Relaxed structures from a DFT study of interstitial B at the coincidence interface of Al-terminated θ-CuAl2(001) with O-terminated α-quartz SiO2(0001)

They can include metastable forms and reference structures, such as a clean host or a free molecule. Learned potentials proposed many of the starting structures, and made any amorphous part.

A periodic cell (Al60BCu30O60Si25), relaxed in r2SCAN with the first 33 atoms held:
176
Lattice="6.0007 6.0007 0 -12.0015 6.0007 0 0.1169 0.6609 22.6178" pbc="T T T"
Al 0.619 3.66 0.053
Al -5.55 5.508 0.087
Al 3.239 3.536 0.199
Al -7.924 4.222 0.271
Cu -5.971 8.107 0.367
Cu 0.267 1.267 0.821
Al 4.254 6.035 0.824
Al -0.19 6.169 0.822
Cu -5.81 2.96 0.87
Al -7.875 6.956 1.012
Cu -3.74 4.125 1.244
Al -4.161 9.247 1.242
Si 0.973 8.276 19.82
Si -8.948 5.575 20.029
Si -3.844 6.82 20.084
Si -0.735 3.488 20.204
Si -7.188 10.127 20.227
O -0.461 8.734 20.315
O -10.153 6.341 20.795
O -2.442 6.659 20.939
O -5.091 6.608 21.023
O 2.003 7.923 21.016
O -8.457 9.69 21.11
O -2.273 10.514 21.092
O 0.512 3.317 21.195
O -2.027 3.926 21.155
Al -1.923 8.589 21.187
O -5.868 10.186 21.176
Cu -9.641 8.009 22.038
Al -5.25 11.638 22.083
Al -3.192 2.905 22.272
Al -2.028 5.475 22.258
Cu 2.129 6.307 22.436
Cu -2.004 7.808 1.087
Cu -9.866 5.676 1.391
Cu -1.128 3.624 1.752
Cu -4.197 6.753 1.764
Cu 1.946 7.056 1.795
Cu -7.133 9.716 1.942
Al -2.216 5.672 2.87
Al 0.888 4.787 2.973
Al -5.179 4.764 3.104
Al -6.129 7.695 3.104
Al -0.199 7.721 3.102
Al -0.195 1.687 3.161
Al 2.785 2.862 3.238
Al -3.164 2.852 3.259
Al -8.08 5.74 3.29
Al -2.993 8.576 3.336
Al 3.871 5.677 3.353
Al -5.007 10.539 3.389
Cu -7.082 3.725 4.223
Cu -1.078 3.754 4.249
Cu -10.152 6.729 4.211
Cu 1.856 6.751 4.246
Cu -4.138 6.689 4.347
Cu -7.099 9.676 4.401
Al -5.041 2.802 5.44
Al -0.136 5.763 5.405
Al -2.05 1.688 5.484
Al 0.959 2.734 5.508
Al -3.11 4.711 5.477
Al -6.147 5.761 5.489
Al -8.11 7.674 5.532
Al -3.185 10.634 5.519
Al 2.813 4.643 5.586
Al -2.073 7.588 5.582
Al -5.099 8.719 5.613
Al -6.177 11.769 5.555
Cu -1.059 3.709 6.641
Cu -1.109 9.69 6.577
Cu -10.133 6.699 6.726
Cu 1.909 6.757 6.682
Cu -4.142 6.701 6.798
Cu -7.145 9.677 6.844
Al -7.92 5.802 7.678
Al -0.177 7.548 7.698
Al -3.073 2.747 7.83
Al -5.005 4.621 7.834
Al 0.858 4.783 7.87
Al 3.886 5.729 7.902
Al -3.149 8.714 7.941
Al -5.144 10.623 7.894
Al -0.138 1.606 8.001
Al -2.172 5.687 7.97
Al -6.109 7.798 8.103
Al -9.189 8.729 8.065
Cu -0.974 9.536 8.868
Cu -1.123 3.719 9.012
Cu -10.039 6.404 9.127
Cu 2.027 6.809 9.221
B 2.477 4.585 9.33
Cu -4.139 6.792 9.348
Cu -7.364 9.808 9.523
Al -8.602 4.648 10.077
Al -7.961 7.235 10.096
Al 0.62 8.491 10.249
Al -5.956 5.335 10.263
Al -2.093 7.876 10.393
Al 0.753 3.909 10.497
Al -2.377 2.455 10.567
Al -5.576 11.076 10.639
Al -1.648 5.272 10.843
Al -5.586 8.105 10.897
Al 3.318 5.519 11.01
Al -10.425 7.672 11.123
O -5.285 3.927 11.476
O -2.466 9.495 11.534
O 4.177 7.098 11.704
O -4.946 9.682 11.71
O -2.709 3.954 11.766
O -0.089 4.998 11.799
O -8.763 7.545 11.813
O -11.399 6.387 11.995
O 2.383 5.469 12.473
O -6.261 7.631 12.484
Si -4.118 4.128 12.609
Si -3.627 9.518 12.678
Si -0.697 0.831 12.885
Si 0.904 5.453 13.029
Si -7.733 7.818 13.054
O -4.288 5.603 13.218
O -3.508 8.115 13.437
O 0.35 6.87 13.613
O -8.07 9.297 13.612
O -0.457 2.194 13.667
O -3.584 10.759 13.683
O -4.199 3.03 13.782
O 5.059 5.625 13.904
O 0.889 4.367 14.224
O -8.038 6.8 14.261
Si -3.848 6.766 14.251
Si 1.051 7.891 14.663
Si -7.422 10.295 14.692
Si 0.004 3.194 14.852
Si -8.821 5.549 14.876
O -2.504 6.238 14.977
O -4.993 7.101 15.331
O -6.198 9.495 15.406
O -1.319 3.859 15.466
O -7.756 4.531 15.498
O 2.141 7.048 15.496
O -0.033 8.563 15.653
O 3.529 4.759 15.807
O 0.859 2.386 15.934
O -9.899 6.056 15.961
Si -2.029 5.163 16.092
Si -5.67 8.228 16.276
Si 2.701 5.936 16.535
Si -0.885 9.64 16.507
O -3.335 4.53 16.786
Si -10.506 7.249 16.881
O -1.018 5.965 17.06
O -6.855 7.466 17.069
O -5.898 4.607 17.339
O 1.487 5.166 17.287
O -4.556 8.805 17.295
O 3.686 6.758 17.508
O -1.934 8.913 17.516
O -11.684 6.632 17.793
O -9.338 7.929 17.777
Si -4.411 4.653 17.97
Si 0.197 5.715 18.108
Si -3.346 9.223 18.244
Si -7.817 7.787 18.338
Si 4.902 6.795 18.565
O -4.053 6.066 18.683
O -3.456 10.754 18.717
O 0.732 7.056 18.788
O -4.255 3.458 19.012
O -7.149 9.118 18.957
O -0.395 4.684 19.179
O -1.126 2.192 19.352
O -7.844 6.629 19.471
O 4.672 5.624 19.63
O -3.417 8.393 19.679

A periodic cell (Al60BCu30O60Si25), relaxed in r2SCAN with the first 33 atoms held:
176
Lattice="6.0007 6.0007 0 -12.0015 6.0007 0 0.1169 0.6609 22.6178" pbc="T T T"
Al 0.619 3.66 0.053
Al -5.55 5.508 0.087
Al 3.239 3.536 0.199
Al -7.924 4.222 0.271
Cu -5.971 8.107 0.367
Cu 0.267 1.267 0.821
Al 4.254 6.035 0.824
Al -0.19 6.169 0.822
Cu -5.81 2.96 0.87
Al -7.875 6.956 1.012
Cu -3.74 4.125 1.244
Al -4.161 9.247 1.242
Si 0.973 8.276 19.82
Si -8.948 5.575 20.029
Si -3.844 6.82 20.084
Si -0.735 3.488 20.204
Si -7.188 10.127 20.227
O -0.461 8.734 20.315
O -10.153 6.341 20.795
O -2.442 6.659 20.939
O -5.091 6.608 21.023
O 2.003 7.923 21.016
O -8.457 9.69 21.11
O -2.273 10.514 21.092
O 0.512 3.317 21.195
O -2.027 3.926 21.155
Al -1.923 8.589 21.187
O -5.868 10.186 21.176
Cu -9.641 8.009 22.038
Al -5.25 11.638 22.083
Al -3.192 2.905 22.272
Al -2.028 5.475 22.258
Cu 2.129 6.307 22.436
Cu -2.009 7.803 1.083
Cu -9.878 5.686 1.421
Cu -1.147 3.549 1.743
Cu -4.199 6.743 1.765
Cu 1.939 7.015 1.809
Cu -7.159 9.657 1.965
Al -2.221 5.632 2.859
Al 0.855 4.74 2.97
Al -5.208 4.756 3.081
Al -6.14 7.654 3.126
Al -0.204 7.683 3.11
Al -0.269 1.586 3.168
Al -9.25 8.8 3.217
Al -3.213 2.818 3.263
Al 3.802 5.588 3.335
Al -8.075 5.697 3.279
Al -3.007 8.546 3.339
Al -5.05 10.476 3.395
Cu -7.083 3.686 4.223
Cu -1.112 3.695 4.229
Cu -10.175 6.664 4.167
Cu 1.833 6.695 4.277
Cu -4.138 6.657 4.355
Cu -7.148 9.626 4.446
Al -0.182 5.719 5.396
Al -2.074 1.631 5.483
Al -5.05 2.746 5.46
Al 0.912 2.651 5.485
Al -3.131 4.67 5.475
Al -6.127 5.712 5.5
Al -8.134 7.599 5.518
Al -3.182 10.576 5.506
Al -6.206 11.715 5.542
Al 2.772 4.58 5.619
Al -2.076 7.563 5.582
Al -5.119 8.674 5.627
Cu -1.11 3.674 6.621
Cu -1.098 9.64 6.581
Cu -10.133 6.61 6.686
Cu 1.92 6.678 6.723
Cu -4.118 6.67 6.822
Cu -7.245 9.627 6.899
Al -7.884 5.742 7.66
Al -0.17 7.506 7.723
Al -3.056 2.715 7.837
Al -4.982 4.578 7.844
Al 0.877 4.669 7.763
Al -5.182 10.545 7.85
Al -0.009 1.641 7.999
Al -2.139 5.623 7.954
Al 3.98 5.815 7.961
Al -3.126 8.701 7.951
Al -6.046 7.717 8.096
Al -9.27 8.59 8.108
Cu -0.958 9.517 8.881
Cu -1.082 3.673 9.078
Cu -9.929 6.186 9.068
Cu 1.98 6.826 9.228
B 0.951 3.161 9.367
Cu -4.06 6.737 9.427
Cu -7.182 9.705 9.414
Al -7.923 7.25 10.064
Al -8.47 4.681 10.177
Al -5.921 5.33 10.273
Al 0.533 8.436 10.336
Al 0.877 4.956 10.396
Al -2.117 7.934 10.441
Al -2.536 2.456 10.575
Al -5.532 11.101 10.564
Al 3.489 5.559 10.741
Al -1.89 5.269 10.796
Al -10.439 7.774 10.78
Al -5.568 8.18 10.855
O -5.379 3.926 11.553
O -2.467 9.519 11.61
O -8.9 7.77 11.717
O -4.966 9.76 11.735
O -2.816 3.962 11.777
O -0.327 5.114 11.829
O -11.466 6.6 11.777
O 4.025 7.098 11.783
O 2.101 5.191 11.921
O -6.381 7.71 12.381
Si -4.195 4.179 12.645
Si -3.661 9.579 12.712
Si -0.699 0.908 12.81
Si 0.839 5.446 12.933
Si -7.845 7.957 12.955
O -4.328 5.679 13.202
O 0.549 6.922 13.516
O -3.576 8.188 13.498
O -8.089 9.445 13.548
O -0.418 2.28 13.574
O -3.623 10.837 13.696
O 5.171 5.689 13.846
O -4.199 3.148 13.877
O 0.966 4.404 14.148
O -8.156 6.94 14.17
Si -3.884 6.809 14.267
Si -7.379 10.379 14.645
Si 1.066 7.947 14.669
Si 0.045 3.243 14.792
Si -8.817 5.649 14.844
O -2.533 6.274 14.982
O -5.038 7.105 15.347
O -1.265 3.942 15.389
O -7.687 4.664 15.419
O -6.206 9.522 15.37
O 2.124 7.129 15.551
O -0.127 8.553 15.572
O 3.566 4.88 15.739
O 0.878 2.418 15.875
O -9.856 6.104 15.988
Si -2.016 5.196 16.077
Si -5.712 8.254 16.266
Si -0.903 9.691 16.435
Si 2.704 5.984 16.539
O -3.284 4.516 16.794
Si -10.508 7.299 16.87
O -1.001 5.99 17.046
O -6.921 7.504 17.032
O -5.86 4.586 17.279
O 1.496 5.173 17.258
O -4.608 8.821 17.299
O -1.988 8.993 17.424
O 3.669 6.788 17.535
O -11.704 6.676 17.75
O -9.375 7.993 17.799
Si -4.392 4.643 17.954
Si 0.206 5.711 18.099
Si -3.376 9.241 18.222
Si -7.848 7.809 18.333
Si 4.904 6.805 18.568
O -4.058 6.054 18.683
O -3.489 10.76 18.728
O 0.739 7.04 18.799
O -4.258 3.445 18.994
O -7.149 9.116 18.959
O -0.391 4.659 19.146
O -1.129 2.185 19.373
O -7.857 6.626 19.44
O 4.69 5.615 19.609
O -3.402 8.382 19.643

A periodic cell (Al60BCu30O60Si25), relaxed in r2SCAN with the first 33 atoms held:
176
Lattice="6.0007 6.0007 0 -12.0015 6.0007 0 0.1169 0.6609 22.6178" pbc="T T T"
Al 0.619 3.66 0.053
Al -5.55 5.508 0.087
Al 3.239 3.536 0.199
Al -7.924 4.222 0.271
Cu -5.971 8.107 0.367
Cu 0.267 1.267 0.821
Al 4.254 6.035 0.824
Al -0.19 6.169 0.822
Cu -5.81 2.96 0.87
Al -7.875 6.956 1.012
Cu -3.74 4.125 1.244
Al -4.161 9.247 1.242
Si 0.973 8.276 19.82
Si -8.948 5.575 20.029
Si -3.844 6.82 20.084
Si -0.735 3.488 20.204
Si -7.188 10.127 20.227
O -0.461 8.734 20.315
O -10.153 6.341 20.795
O -2.442 6.659 20.939
O -5.091 6.608 21.023
O 2.003 7.923 21.016
O -8.457 9.69 21.11
O -2.273 10.514 21.092
O 0.512 3.317 21.195
O -2.027 3.926 21.155
Al -1.923 8.589 21.187
O -5.868 10.186 21.176
Cu -9.641 8.009 22.038
Al -5.25 11.638 22.083
Al -3.192 2.905 22.272
Al -2.028 5.475 22.258
Cu 2.129 6.307 22.436
Cu -2.006 7.811 1.088
Cu -9.864 5.67 1.386
Cu -1.137 3.618 1.751
Cu -4.208 6.759 1.766
Cu 1.935 7.063 1.789
Cu -7.148 9.698 1.953
Al -2.23 5.68 2.864
Al 0.871 4.808 2.964
Al -5.176 4.779 3.113
Al -6.131 7.702 3.118
Al -0.207 7.737 3.109
Al -0.232 1.674 3.171
Al 2.753 2.852 3.234
Al -3.176 2.856 3.256
Al 3.832 5.656 3.336
Al -8.106 5.767 3.308
Al -2.992 8.581 3.338
Al -5.031 10.534 3.394
Cu -7.089 3.752 4.231
Cu -1.092 3.77 4.235
Cu -10.188 6.729 4.233
Cu 1.852 6.77 4.25
Cu -4.145 6.709 4.359
Cu -7.13 9.677 4.425
Al -5.044 2.825 5.448
Al -0.149 5.805 5.398
Al -2.053 1.716 5.497
Al 0.928 2.743 5.549
Al -3.125 4.738 5.477
Al -6.158 5.788 5.504
Al -3.199 10.648 5.537
Al 2.798 4.668 5.604
Al -2.079 7.631 5.595
Al -8.152 7.678 5.552
Al -5.117 8.735 5.629
Al -6.208 11.771 5.562
Cu -1.09 3.768 6.608
Cu -1.113 9.718 6.588
Cu 1.934 6.79 6.685
Cu -10.164 6.694 6.753
Cu -4.15 6.74 6.823
Cu -7.2 9.702 6.874
Al -7.928 5.813 7.697
Al -0.133 7.619 7.711
Al -3.099 2.805 7.84
Al -5.019 4.663 7.841
Al 0.966 4.801 7.751
Al -2.144 5.792 7.912
Al 3.978 5.863 7.914
Al -5.176 10.608 7.881
Al -9.255 8.736 8.015
Al -3.146 8.762 7.959
Al -0.032 1.737 8.141
Al -6.085 7.784 8.113
Cu -0.986 9.608 8.893
Cu -1.122 3.91 8.954
Cu -10.011 6.302 9.139
Cu 2.047 6.846 9.232
Cu -4.087 6.783 9.431
Cu -7.238 9.746 9.433
Al -8.07 7.407 10.097
B -0.157 2.676 10.178
Al -8.485 4.783 10.218
Al -5.923 5.353 10.304
Al 0.588 8.47 10.266
Al 0.815 4.561 10.383
Al -2.113 8.004 10.419
Al -5.551 11.013 10.638
Al -2.202 2.318 10.676
Al -1.904 5.352 10.779
Al 3.438 5.496 10.751
Al -5.638 8.101 10.902
Al 1.359 1.645 11.015
O -5.3 3.88 11.515
O -2.476 9.551 11.611
O -2.732 3.919 11.723
O 2.031 4.999 11.825
O -0.37 5.196 11.776
O -9.011 7.802 11.788
O -4.977 9.639 11.753
O -11.473 6.317 12.002
O 3.957 6.868 11.979
O -6.471 7.668 12.424
Si -4.105 4.111 12.605
Si -3.661 9.508 12.723
Si 0.813 5.417 12.863
Si 5.271 6.753 12.959
Si -7.924 7.934 13.014
O -4.285 5.61 13.171
O 0.637 6.906 13.453
O -3.529 8.099 13.469
O -0.435 2.177 13.629
O -8.125 9.42 13.626
O -3.654 10.732 13.746
O -4.097 3.092 13.852
O 0.899 4.377 14.087
O 5.156 5.637 14.101
O -8.239 6.891 14.201
Si -3.831 6.724 14.251
Si 1.141 7.899 14.64
Si 0.068 3.183 14.791
Si -7.401 10.28 14.775
Si -8.84 5.568 14.869
O -2.471 6.172 14.933
O -7.662 4.611 15.399
O -4.963 7.024 15.359
O -6.211 9.393 15.413
O -1.214 3.851 15.484
O 2.158 7.029 15.525
O -0.052 8.527 15.542
O 0.991 2.386 15.828
O 3.546 4.726 15.895
O -9.858 6.007 16.037
Si -1.979 5.138 16.084
Si -5.651 8.154 16.295
Si -0.856 9.649 16.411
Si 2.706 5.922 16.578
O -3.264 4.499 16.803
Si -10.472 7.264 16.863
O -1 5.987 17.044
O -6.835 7.407 17.098
O -5.832 4.561 17.258
O 1.481 5.15 17.304
O -4.545 8.777 17.291
O -1.937 8.964 17.419
O 3.669 6.774 17.539
O -11.697 6.705 17.745
O -9.32 7.944 17.779
Si -4.377 4.635 17.956
Si 0.192 5.717 18.114
Si -3.326 9.226 18.216
Si -7.806 7.78 18.349
Si 4.91 6.808 18.564
O -4.057 6.052 18.682
O -3.452 10.749 18.717
O 0.732 7.054 18.79
O -4.25 3.449 19.008
O -7.137 9.111 18.958
O -0.416 4.682 19.169
O -1.13 2.189 19.368
O -7.842 6.627 19.484
O 4.706 5.617 19.608
O -3.384 8.38 19.645

A periodic cell (Al60BCu30O60Si25), relaxed in r2SCAN with the first 33 atoms held:
176
Lattice="6.0007 6.0007 0 -12.0015 6.0007 0 0.1169 0.6609 22.6178" pbc="T T T"
Al 0.619 3.66 0.053
Al -5.55 5.508 0.087
Al 3.239 3.536 0.199
Al -7.924 4.222 0.271
Cu -5.971 8.107 0.367
Cu 0.267 1.267 0.821
Al 4.254 6.035 0.824
Al -0.19 6.169 0.822
Cu -5.81 2.96 0.87
Al -7.875 6.956 1.012
Cu -3.74 4.125 1.244
Al -4.161 9.247 1.242
Si 0.973 8.276 19.82
Si -8.948 5.575 20.029
Si -3.844 6.82 20.084
Si -0.735 3.488 20.204
Si -7.188 10.127 20.227
O -0.461 8.734 20.315
O -10.153 6.341 20.795
O -2.442 6.659 20.939
O -5.091 6.608 21.023
O 2.003 7.923 21.016
O -8.457 9.69 21.11
O -2.273 10.514 21.092
O 0.512 3.317 21.195
O -2.027 3.926 21.155
Al -1.923 8.589 21.187
O -5.868 10.186 21.176
Cu -9.641 8.009 22.038
Al -5.25 11.638 22.083
Al -3.192 2.905 22.272
Al -2.028 5.475 22.258
Cu 2.129 6.307 22.436
Cu -2.011 7.804 1.081
Cu -9.877 5.685 1.424
Cu -1.151 3.57 1.745
Cu -4.203 6.74 1.769
Cu 1.93 7.026 1.799
Cu -7.161 9.654 1.962
Al -2.224 5.634 2.874
Al 0.838 4.741 2.971
Al -5.215 4.757 3.09
Al -6.138 7.657 3.129
Al -0.223 7.682 3.107
Al -0.302 1.584 3.154
Al -9.252 8.786 3.192
Al -3.215 2.821 3.264
Al 3.773 5.576 3.328
Al -8.087 5.714 3.295
Al -3.017 8.53 3.341
Al -5.053 10.459 3.393
Cu -7.095 3.687 4.226
Cu -1.119 3.695 4.245
Cu -10.211 6.654 4.163
Cu 1.806 6.692 4.246
Cu -4.15 6.643 4.361
Cu -7.156 9.624 4.43
Al -0.179 5.694 5.436
Al -2.099 1.621 5.46
Al 0.902 2.644 5.465
Al -5.066 2.736 5.469
Al -3.124 4.663 5.5
Al -6.149 5.713 5.511
Al -8.156 7.603 5.51
Al -3.191 10.56 5.506
Al -6.234 11.704 5.546
Al 2.728 4.558 5.605
Al -2.08 7.548 5.578
Al -5.121 8.661 5.631
Cu -1.112 9.643 6.591
Cu -1.072 3.651 6.661
Cu -10.159 6.593 6.678
Cu 1.855 6.662 6.674
Cu -4.128 6.649 6.826
Cu -7.18 9.619 6.859
Al -7.967 5.757 7.673
Al -3.118 2.709 7.755
Al -0.211 7.503 7.759
Al -0.07 1.54 7.926
Al -4.992 4.585 7.893
Al 0.854 4.709 7.924
Al 3.849 5.646 7.878
Al -3.13 8.675 7.942
Al -5.115 10.507 7.915
Al -2.164 5.557 8.01
Al -9.264 8.645 8.031
Al -6.102 7.699 8.09
Cu -0.988 9.549 8.889
Cu -1.161 3.485 9.12
Cu -10.067 6.375 9.101
B -1.819 1.34 9.192
Cu 1.967 6.88 9.174
Cu -4.109 6.766 9.399
Cu -7.237 9.678 9.398
Al -8.63 4.68 10.08
Al -8.02 7.279 10.112
Al -6.02 5.396 10.277
Al 0.581 8.573 10.348
Al -2.113 7.923 10.428
Al 0.888 4.217 10.531
Al -5.654 11.183 10.601
Al 3.56 5.685 10.72
Al -2.605 2.401 10.842
Al -1.789 5.253 10.8
Al -5.608 8.216 10.852
Al 1.477 1.81 10.997
O -2.534 9.543 11.542
O -5.416 4.064 11.574
O -5.014 9.805 11.728
O -2.816 4.01 11.814
O -0.295 5.047 11.831
O 2.117 5.199 11.771
O -8.873 7.657 11.799
O -11.564 6.563 11.896
O 3.886 7.117 12.127
O -6.344 7.709 12.4
Si -4.21 4.269 12.655
Si -3.688 9.641 12.687
Si 0.905 5.49 12.842
Si -0.74 0.92 12.984
Si -7.799 7.947 13.002
O -4.281 5.774 13.188
O 0.615 6.97 13.422
O -3.578 8.283 13.532
O -8.038 9.459 13.549
O -3.592 10.923 13.64
O -0.358 2.301 13.684
O -4.239 3.235 13.887
O 5.206 5.711 14.036
O 1.055 4.466 14.086
Si -3.861 6.884 14.277
O -8.07 6.962 14.253
Si 1.075 7.97 14.628
Si -7.39 10.366 14.713
Si 0.139 3.344 14.81
Si -8.809 5.671 14.849
O -2.517 6.349 15
O -1.162 4.073 15.402
O -7.732 4.631 15.431
O -5.029 7.116 15.355
O -6.235 9.503 15.449
O 2.137 7.146 15.508
O -0.142 8.527 15.54
O 3.508 4.832 15.779
O 0.972 2.538 15.915
O -9.873 6.144 15.965
Si -2.001 5.264 16.089
Si -5.706 8.232 16.306
Si -0.901 9.669 16.419
Si 2.674 5.994 16.522
O -3.259 4.53 16.779
Si -10.497 7.343 16.866
O -1.058 6.071 17.117
O -6.891 7.454 17.079
O -5.836 4.568 17.234
O 1.434 5.211 17.215
O -4.588 8.803 17.319
O -1.962 8.984 17.445
O 3.639 6.786 17.533
O 0.274 0.729 17.709
O -9.356 7.968 17.834
Si -4.379 4.638 17.935
Si 0.179 5.731 18.109
Si -3.355 9.238 18.23
Si -7.829 7.79 18.36
Si 4.89 6.813 18.55
O -4.061 6.046 18.685
O -3.477 10.762 18.723
O 0.754 7.025 18.83
O -4.26 3.438 18.977
O -7.133 9.104 18.971
O -0.392 4.649 19.139
O -1.144 2.179 19.385
O -7.838 6.62 19.478
O 4.708 5.608 19.584
O -3.394 8.385 19.656

A periodic cell (Al60BCu30O60Si25), relaxed in r2SCAN with the first 33 atoms held:
176
Lattice="6.0007 6.0007 0 -12.0015 6.0007 0 0.1169 0.6609 22.6178" pbc="T T T"
Al 0.619 3.66 0.053
Al -5.55 5.508 0.087
Al 3.239 3.536 0.199
Al -7.924 4.222 0.271
Cu -5.971 8.107 0.367
Cu 0.267 1.267 0.821
Al 4.254 6.035 0.824
Al -0.19 6.169 0.822
Cu -5.81 2.96 0.87
Al -7.875 6.956 1.012
Cu -3.74 4.125 1.244
Al -4.161 9.247 1.242
Si 0.973 8.276 19.82
Si -8.948 5.575 20.029
Si -3.844 6.82 20.084
Si -0.735 3.488 20.204
Si -7.188 10.127 20.227
O -0.461 8.734 20.315
O -10.153 6.341 20.795
O -2.442 6.659 20.939
O -5.091 6.608 21.023
O 2.003 7.923 21.016
O -8.457 9.69 21.11
O -2.273 10.514 21.092
O 0.512 3.317 21.195
O -2.027 3.926 21.155
Al -1.923 8.589 21.187
O -5.868 10.186 21.176
Cu -9.641 8.009 22.038
Al -5.25 11.638 22.083
Al -3.192 2.905 22.272
Al -2.028 5.475 22.258
Cu 2.129 6.307 22.436
Cu -2.009 7.802 1.083
Cu -9.874 5.686 1.433
Cu -1.17 3.534 1.719
Cu -4.194 6.725 1.767
Cu 1.932 7.011 1.798
Cu -7.155 9.658 1.958
Al -2.223 5.62 2.875
Al 0.831 4.714 2.963
Al -0.304 1.563 3.149
Al -5.224 4.741 3.089
Al -6.133 7.646 3.118
Al -0.218 7.677 3.108
Al -9.25 8.786 3.186
Al -3.239 2.8 3.258
Al 3.788 5.585 3.326
Al -8.073 5.69 3.288
Al -3.019 8.514 3.341
Al -5.04 10.451 3.398
Cu -10.193 6.649 4.132
Cu -1.145 3.66 4.206
Cu -1.096 9.664 4.248
Cu 1.806 6.676 4.255
Cu -4.155 6.631 4.362
Cu -7.145 9.62 4.421
Al 0.892 2.638 5.439
Al -0.19 5.662 5.375
Al -2.12 1.588 5.483
Al -3.167 4.633 5.471
Al -6.168 5.7 5.506
Al -8.15 7.608 5.507
Al 0.929 8.698 5.493
Al -3.193 10.553 5.512
Al -6.215 11.71 5.543
Al 2.776 4.563 5.585
Al -2.082 7.514 5.582
Al -5.131 8.657 5.62
Cu -1.172 3.606 6.598
Cu -10.142 6.594 6.649
Cu -1.123 9.602 6.603
Cu 1.874 6.641 6.707
Cu -4.162 6.651 6.817
Cu -7.202 9.635 6.869
Al 0.906 4.463 7.649
Al -7.942 5.739 7.67
Al -5.005 4.547 7.849
Al -0.233 7.441 7.788
Al -3.129 2.596 7.93
Al -5.131 10.545 7.873
Al -0.083 1.566 7.956
Al -2.279 5.575 7.961
Al 3.855 5.705 7.989
Al -9.248 8.612 8.031
Al -3.131 8.68 7.954
Al -6.104 7.729 8.088
Cu -0.977 9.515 8.91
Cu -1.132 3.612 9.013
B -0.403 5.636 9.096
Cu -10.025 6.364 9.07
Cu 1.668 6.403 9.212
Cu -4.121 6.826 9.373
Cu -7.196 9.743 9.414
Al -8.539 4.735 10.131
Al -7.988 7.309 10.091
Al 0.828 8.665 10.156
Al -5.971 5.419 10.254
Al 0.789 4.288 10.425
Al -2.105 7.984 10.481
Al -5.566 11.176 10.58
Al -2.45 2.591 10.683
Al -5.584 8.238 10.838
Al 1.536 1.898 10.889
Al 3.334 5.559 10.851
Al -1.6 5.5 10.986
O -5.278 4.079 11.466
O -2.488 9.575 11.584
O 4.089 7.182 11.725
O -4.979 9.804 11.717
O -2.687 4.141 11.801
O -11.443 6.599 11.818
O -8.857 7.697 11.755
O -0.125 4.984 11.943
O 2.398 5.387 12.34
O -6.335 7.706 12.368
Si -4.124 4.268 12.609
Si -3.675 9.629 12.702
Si -0.697 0.934 12.817
Si -7.791 7.92 12.98
Si 0.98 5.456 13.052
O -4.317 5.726 13.24
O -3.576 8.242 13.489
O -0.41 2.28 13.623
O 0.474 6.902 13.601
O -8.05 9.392 13.584
O -3.635 10.882 13.688
O -4.2 3.142 13.761
O 5.147 5.69 13.815
O -8.063 6.893 14.191
O 1.01 4.398 14.275
Si -3.886 6.875 14.281
Si 1.077 7.986 14.643
Si -7.388 10.398 14.642
Si 0.017 3.269 14.835
Si -8.829 5.661 14.859
O -2.546 6.365 15.026
O -1.321 3.995 15.344
O -5.061 7.166 15.335
O -6.203 9.589 15.412
O -7.761 4.638 15.476
O 2.163 7.201 15.536
O -0.076 8.629 15.577
O 3.553 4.91 15.725
O 0.755 2.44 15.988
O -9.885 6.171 15.96
Si -2.043 5.236 16.075
Si -5.724 8.297 16.278
Si 2.702 6.026 16.515
Si -0.909 9.7 16.462
O -3.324 4.545 16.77
Si -10.543 7.313 16.902
O -6.934 7.53 17.031
O -1.027 5.993 17.071
O 1.488 5.218 17.23
O -5.895 4.622 17.317
O -4.604 8.823 17.318
O 3.676 6.794 17.536
O -1.968 8.959 17.454
O -11.691 6.631 17.806
O -9.391 8.002 17.816
Si -4.409 4.653 17.953
Si 0.203 5.716 18.095
Si -3.363 9.233 18.231
Si -7.859 7.818 18.334
Si 4.897 6.797 18.581
O -4.052 6.056 18.687
O -3.469 10.757 18.724
O 0.733 7.036 18.813
O -4.264 3.445 18.985
O -7.149 9.122 18.959
O -0.373 4.652 19.146
O -1.132 2.182 19.381
O -7.862 6.636 19.446
O 4.663 5.621 19.635
O -3.404 8.387 19.66
